Relaxed surfaces of Th2IClN2 (P4mm)

Miller indices refer to the conventional cell with roughly a = 4.1 Å, c = 7.8 Å. A slab's termination, or an adsorbate's site, needn't be the most stable one. Unless it was free, the lattice is the bulk crystal's, which may come from another functional.

A (001) slab (2 Cl, 2 I, 4 N and 4 Th atoms), relaxed in r2SCAN+rVV10 with the first 4 atoms held:
12
Lattice="4.0799 0 0 0 4.0799 0 0 0 29.4213" pbc="T T F"
Th 0 0 12.102
Cl 2.04 2.04 13.531
I 0 0 15.89
Th 2.04 2.04 17.881
I 0 0 7.799
Th 2.04 2.04 9.8
N 2.04 0 10.946
N 0 2.04 10.946
N 2.04 0 19.028
N 0 2.04 19.028
Th 0 0 20.181
Cl 2.04 2.04 21.719

A (101) slab (5 Cl, 5 I, 10 N and 10 Th atoms), relaxed in r2SCAN+rVV10 with the first 13 atoms held:
30
Lattice="4.0799 0 0 0 9.0517 0 0 0 33.072" pbc="T T F"
Th 0 6.387 12.629
Th 2.04 3.414 13.413
N 0 4.419 13.92
I 0 0.717 14.336
Cl 2.04 6.744 15.094
N 2.04 3.499 15.741
Th 0 4.548 16.271
Th 2.04 1.575 17.054
N 0 2.58 17.562
I 0 7.93 17.978
Cl 2.04 4.905 18.736
N 2.04 1.661 19.383
Th 0 2.709 19.913
Cl 2.04 1.034 7.994
N 2.04 7.031 8.5
Th 0 8.075 8.92
Th 2.04 5.211 9.797
N 0 6.198 10.297
I 0 2.553 10.682
Cl 2.04 8.538 11.444
N 2.04 5.334 12.118
Th 2.04 8.782 20.679
N 0 0.725 21.197
I 0 6.141 21.707
Cl 2.04 3.075 22.332
N 2.04 8.928 23.047
Th 0 0.912 23.507
Th 2.04 7.072 24.405
N 0 8.045 24.8
I 0 4.366 25.333

A (111) slab (5 Cl, 5 I, 10 N and 10 Th atoms), relaxed in r2SCAN+rVV10 with the first 10 atoms held:
30
Lattice="5.7698 0 0 2.8849 8.5797 0 0 0 28.431" pbc="T T F"
I 2.885 3.667 11.801
Th 5.77 5.542 12.47
Th 2.885 7.709 13.244
Cl 2.885 0.475 13.724
N 4.327 6.117 14.207
N 7.212 6.117 14.207
I 5.77 2.697 14.518
Th 2.885 4.572 15.187
Th 5.77 6.739 15.961
Cl 2.885 8.085 16.441
Cl 2.885 2.428 8.24
Th 5.77 1.22 8.352
I 5.77 4.772 8.883
N 4.224 8.272 8.921
N 7.316 8.272 8.921
Th 2.885 6.592 9.73
Th 2.885 0.118 10.527
Cl 5.77 1.601 11.142
N 4.316 7.08 11.503
N 7.224 7.08 11.503
N 4.321 5.139 16.926
N 7.219 5.139 16.926
I 2.885 1.68 17.232
Th 5.77 3.618 17.939
Th 2.885 5.738 18.655
Cl 5.77 7.133 19.034
N 1.547 4.033 19.566
N 4.223 4.033 19.566
Th 2.885 2.605 20.273
I 5.77 0.7 20.419

A (213) slab (8 Cl, 8 I, 16 N and 16 Th atoms), relaxed in r2SCAN+rVV10 with the first 18 atoms held:
48
Lattice="9.1229 0 0 -1.8246 9.7596 0 0 0 27.1696" pbc="T T F"
I 3.649 6.707 11.445
N 2.737 3.103 11.683
Th 0.912 4.547 11.807
Th 7.298 2.13 12.342
Cl 4.561 0.435 12.388
N 5.474 3.615 12.438
I 0 7.73 12.956
N 8.211 4.126 13.193
Th 6.386 5.57 13.317
Cl 0.912 1.458 13.899
Th 3.649 3.154 13.852
N 1.825 4.638 13.949
I 5.474 8.753 14.466
N 4.561 5.15 14.704
Th 2.737 6.593 14.828
Cl 6.386 2.482 15.409
Th 0 4.177 15.363
N 7.298 5.661 15.459
N 7.214 0.533 8.039
Cl 4.597 7.318 7.977
Th 7.003 8.879 8.213
I 1.795 4.557 8.381
N 0.698 0.906 8.75
Th 8.23 2.482 8.823
Cl 0.815 8.259 9.348
Th 5.434 0.131 9.422
N 3.768 1.555 9.492
I 7.274 5.645 9.808
N 6.402 2.099 10.213
Th 4.519 3.517 10.283
Th 1.9 1.098 10.69
N -0.015 2.596 10.928
Cl 6.283 9.082 10.956
I 3.69 0.064 15.978
N 0.908 6.213 16.201
Th -0.998 7.626 16.436
Th 5.516 5.169 16.849
Cl 2.677 3.526 17.031
N 3.623 6.664 16.978
N 6.249 7.177 17.637
I 0.014 0.954 17.772
Th 4.586 8.573 17.768
Cl -0.735 4.507 18.335
Th 1.761 6.246 18.29
N 0.192 7.871 18.412
Th 1.151 9.619 19.073
N 2.8 8.275 19.157
I 5.35 2.169 19.277

A (112) slab (5 Cl, 5 I, 10 N and 10 Th atoms), relaxed in r2SCAN+rVV10 with the first 9 atoms held:
30
Lattice="5.7698 0 0 0 9.9287 0 0 0 26.1681" pbc="T T F"
Th 2.885 5.627 11.315
I 2.885 2.33 12.506
Th 0 7.499 12.652
N 1.442 5.705 13.143
N 4.327 5.705 13.143
Cl 2.885 8.663 13.482
Th 0 3.95 13.663
I 0 0.654 14.853
Th 2.885 5.823 15
I 2.885 5.822 7.736
Th 0 0.897 8.485
N 1.335 9.213 8.642
N 4.435 9.213 8.642
Cl 2.885 2.05 8.867
Th 0 7.376 8.967
I 0 4.04 10.123
Th 2.885 9.188 10.296
N 1.426 7.37 10.819
N 4.344 7.37 10.819
Cl 0 0.505 11.313
N 1.434 4.034 15.485
N 4.335 4.034 15.485
Cl 0 7.004 15.976
Th 2.885 2.289 16.074
Th 0 4.149 17.297
I 2.885 8.959 17.51
N 1.335 2.288 17.746
N 4.434 2.288 17.746
Th 0 0.721 18.052
Cl 2.885 5.375 18.079
